Relaxed surfaces of Ru5Os3PtPd (R-3m)

Miller indices refer to the conventional cell with roughly a = 2.7 Å, c = 128.7 Å. A slab's termination, or an adsorbate's site, needn't be the most stable one. Unless it was free, the lattice is the bulk crystal's, which may come from another functional.

A (0001) slab (6 Os, 2 Pd, 2 Pt and 10 Ru atoms), relaxed in RPBE:
20
Lattice="2.7545 0 0 -1.3773 2.3855 0 0 0 56.0576" pbc="T T F"
Pd 0 0 7.208
Pt 0 1.59 9.577
Ru 1.377 0.795 11.842
Os 0 1.59 13.95
Ru 1.377 0.795 16.124
Os 0 1.59 18.308
Ru 1.377 0.795 20.453
Ru 0 1.59 22.628
Os 1.377 0.795 24.786
Ru 0 1.59 26.939
Ru 1.377 0.795 29.118
Os 0 1.59 31.272
Ru 1.377 0.795 33.429
Ru 0 1.59 35.604
Os 1.377 0.795 37.75
Ru 0 1.59 39.934
Os 1.377 0.795 42.108
Ru 0 1.59 44.215
Pt 1.377 0.795 46.481
Pd 0 0 48.85

A (0001) slab with H added as an adsorbate (1 H, 24 Os, 8 Pd, 8 Pt and 40 Ru atoms), relaxed in RPBE with the first 72 atoms held:
81
Lattice="5.509 0 0 -2.7545 4.771 0 0 0 56.0576" pbc="T T F"
Pd 0 0 5.958
Pd 2.755 0 5.958
Pd -1.377 2.385 5.958
Pd 1.377 2.385 5.958
Pt 0 1.59 8.327
Pt 2.755 1.59 8.327
Pt -1.377 3.976 8.327
Pt 1.377 3.976 8.327
Ru 1.377 0.795 10.592
Ru 4.132 0.795 10.592
Ru 0 3.181 10.592
Ru 2.755 3.181 10.592
Os 0 1.59 12.7
Os 2.755 1.59 12.7
Os -1.377 3.976 12.7
Os 1.377 3.976 12.7
Ru 1.377 0.795 14.874
Ru 4.132 0.795 14.874
Ru 0 3.181 14.874
Ru 2.755 3.181 14.874
Os 0 1.59 17.058
Os 2.755 1.59 17.058
Os -1.377 3.976 17.058
Os 1.377 3.976 17.058
Ru 1.377 0.795 19.203
Ru 4.132 0.795 19.203
Ru 0 3.181 19.203
Ru 2.755 3.181 19.203
Ru 0 1.59 21.378
Ru 2.755 1.59 21.378
Ru -1.377 3.976 21.378
Ru 1.377 3.976 21.378
Os 1.377 0.795 23.536
Os 4.132 0.795 23.536
Os 0 3.181 23.536
Os 2.755 3.181 23.536
Ru 0 1.59 25.689
Ru 2.755 1.59 25.689
Ru -1.377 3.976 25.689
Ru 1.377 3.976 25.689
Ru 1.377 0.795 27.868
Ru 4.132 0.795 27.868
Ru 0 3.181 27.868
Ru 2.755 3.181 27.868
Os 0 1.59 30.022
Os 2.755 1.59 30.022
Os -1.377 3.976 30.022
Os 1.377 3.976 30.022
Ru 1.377 0.795 32.179
Ru 4.132 0.795 32.179
Ru 0 3.181 32.179
Ru 2.755 3.181 32.179
Ru 0 1.59 34.354
Ru 2.755 1.59 34.354
Ru -1.377 3.976 34.354
Ru 1.377 3.976 34.354
Os 1.377 0.795 36.5
Os 4.132 0.795 36.5
Os 0 3.181 36.5
Os 2.755 3.181 36.5
Ru 0 1.59 38.684
Ru 2.755 1.59 38.684
Ru -1.377 3.976 38.684
Ru 1.377 3.976 38.684
Os 1.377 0.795 40.858
Os 4.132 0.795 40.858
Os 0 3.181 40.858
Os 2.755 3.181 40.858
Ru 0 1.59 42.965
Ru 2.755 1.59 42.965
Ru -1.377 3.976 42.965
Ru 1.377 3.976 42.965
Pt 1.377 0.794 45.236
Pt -0.001 3.181 45.236
Pt 2.755 3.181 45.236
Pt 4.132 0.795 45.255
Pd 2.767 0.007 47.639
Pd 5.496 0.007 47.639
Pd 1.377 2.385 47.597
Pd 4.132 2.371 47.639
H -1.377 3.976 48.496

A (0001) slab with H added as an adsorbate (1 H, 24 Os, 8 Pd, 8 Pt and 40 Ru atoms), relaxed in RPBE with the first 72 atoms held:
81
Lattice="5.509 0 0 -2.7545 4.771 0 0 0 56.0576" pbc="T T F"
Pd 0 0 5.958
Pd 2.755 0 5.958
Pd -1.377 2.385 5.958
Pd 1.377 2.385 5.958
Pt 0 1.59 8.327
Pt 2.755 1.59 8.327
Pt -1.377 3.976 8.327
Pt 1.377 3.976 8.327
Ru 1.377 0.795 10.592
Ru 4.132 0.795 10.592
Ru 0 3.181 10.592
Ru 2.755 3.181 10.592
Os 0 1.59 12.7
Os 2.755 1.59 12.7
Os -1.377 3.976 12.7
Os 1.377 3.976 12.7
Ru 1.377 0.795 14.874
Ru 4.132 0.795 14.874
Ru 0 3.181 14.874
Ru 2.755 3.181 14.874
Os 0 1.59 17.058
Os 2.755 1.59 17.058
Os -1.377 3.976 17.058
Os 1.377 3.976 17.058
Ru 1.377 0.795 19.203
Ru 4.132 0.795 19.203
Ru 0 3.181 19.203
Ru 2.755 3.181 19.203
Ru 0 1.59 21.378
Ru 2.755 1.59 21.378
Ru -1.377 3.976 21.378
Ru 1.377 3.976 21.378
Os 1.377 0.795 23.536
Os 4.132 0.795 23.536
Os 0 3.181 23.536
Os 2.755 3.181 23.536
Ru 0 1.59 25.689
Ru 2.755 1.59 25.689
Ru -1.377 3.976 25.689
Ru 1.377 3.976 25.689
Ru 1.377 0.795 27.868
Ru 4.132 0.795 27.868
Ru 0 3.181 27.868
Ru 2.755 3.181 27.868
Os 0 1.59 30.022
Os 2.755 1.59 30.022
Os -1.377 3.976 30.022
Os 1.377 3.976 30.022
Ru 1.377 0.795 32.179
Ru 4.132 0.795 32.179
Ru 0 3.181 32.179
Ru 2.755 3.181 32.179
Ru 0 1.59 34.354
Ru 2.755 1.59 34.354
Ru -1.377 3.976 34.354
Ru 1.377 3.976 34.354
Os 1.377 0.795 36.5
Os 4.132 0.795 36.5
Os 0 3.181 36.5
Os 2.755 3.181 36.5
Ru 0 1.59 38.684
Ru 2.755 1.59 38.684
Ru -1.377 3.976 38.684
Ru 1.377 3.976 38.684
Os 1.377 0.795 40.858
Os 4.132 0.795 40.858
Os 0 3.181 40.858
Os 2.755 3.181 40.858
Ru 0 1.59 42.965
Ru 2.755 1.59 42.965
Ru -1.377 3.976 42.965
Ru 1.377 3.976 42.965
Pt 1.377 0.794 45.239
Pt 4.132 0.795 45.24
Pt -0.001 3.181 45.239
Pt 2.756 3.181 45.239
Pd -1.377 2.398 47.649
Pd 1.377 2.385 47.583
Pd -2.744 4.765 47.649
Pd -0.01 4.765 47.649
H 4.132 0.795 48.511

A (0001) slab with H added as an adsorbate (1 H, 24 Os, 8 Pd, 8 Pt and 40 Ru atoms), relaxed in RPBE with the first 72 atoms held:
81
Lattice="5.509 0 0 -2.7545 4.771 0 0 0 56.0576" pbc="T T F"
Pd 0 0 5.958
Pd 2.755 0 5.958
Pd -1.377 2.385 5.958
Pd 1.377 2.385 5.958
Pt 0 1.59 8.327
Pt 2.755 1.59 8.327
Pt -1.377 3.976 8.327
Pt 1.377 3.976 8.327
Ru 1.377 0.795 10.592
Ru 4.132 0.795 10.592
Ru 0 3.181 10.592
Ru 2.755 3.181 10.592
Os 0 1.59 12.7
Os 2.755 1.59 12.7
Os -1.377 3.976 12.7
Os 1.377 3.976 12.7
Ru 1.377 0.795 14.874
Ru 4.132 0.795 14.874
Ru 0 3.181 14.874
Ru 2.755 3.181 14.874
Os 0 1.59 17.058
Os 2.755 1.59 17.058
Os -1.377 3.976 17.058
Os 1.377 3.976 17.058
Ru 1.377 0.795 19.203
Ru 4.132 0.795 19.203
Ru 0 3.181 19.203
Ru 2.755 3.181 19.203
Ru 0 1.59 21.378
Ru 2.755 1.59 21.378
Ru -1.377 3.976 21.378
Ru 1.377 3.976 21.378
Os 1.377 0.795 23.536
Os 4.132 0.795 23.536
Os 0 3.181 23.536
Os 2.755 3.181 23.536
Ru 0 1.59 25.689
Ru 2.755 1.59 25.689
Ru -1.377 3.976 25.689
Ru 1.377 3.976 25.689
Ru 1.377 0.795 27.868
Ru 4.132 0.795 27.868
Ru 0 3.181 27.868
Ru 2.755 3.181 27.868
Os 0 1.59 30.022
Os 2.755 1.59 30.022
Os -1.377 3.976 30.022
Os 1.377 3.976 30.022
Ru 1.377 0.795 32.179
Ru 4.132 0.795 32.179
Ru 0 3.181 32.179
Ru 2.755 3.181 32.179
Ru 0 1.59 34.354
Ru 2.755 1.59 34.354
Ru -1.377 3.976 34.354
Ru 1.377 3.976 34.354
Os 1.377 0.795 36.5
Os 4.132 0.795 36.5
Os 0 3.181 36.5
Os 2.755 3.181 36.5
Ru 0 1.59 38.684
Ru 2.755 1.59 38.684
Ru -1.377 3.976 38.684
Ru 1.377 3.976 38.684
Os 1.377 0.795 40.858
Os 4.132 0.795 40.858
Os 0 3.181 40.858
Os 2.755 3.181 40.858
Ru 0 1.59 42.965
Ru 2.755 1.59 42.965
Ru -1.377 3.976 42.965
Ru 1.377 3.976 42.965
Pt 1.375 0.794 45.247
Pt 4.134 0.794 45.247
Pt 0 3.181 45.234
Pt 2.755 3.183 45.247
Pd -1.376 2.386 47.618
Pd 1.376 2.386 47.618
Pd 0 4.77 47.618
Pd 0 0 47.661
H 0 0 49.208
